Relaxed crystal structures

Nb2Mn3Ir5 (P4/m), relaxed in PBE:
{"group": "P4/m", "cell": {"a": 8.894, "c": 3.702}, "sites": [["Nb", "4j", 0.2179, 0.0999, 0], ["Mn", "4j", 0.3093, 0.4044, 0], ["Mn", "2e", 0, 0.5, 0], ["Ir", "1b", 0, 0, 0.5], ["Ir", "1d", 0.5, 0.5, 0.5], ["Ir", "4k", 0.1053, 0.3066, 0.5], ["Ir", "4k", 0.4074, 0.2039, 0.5]]}
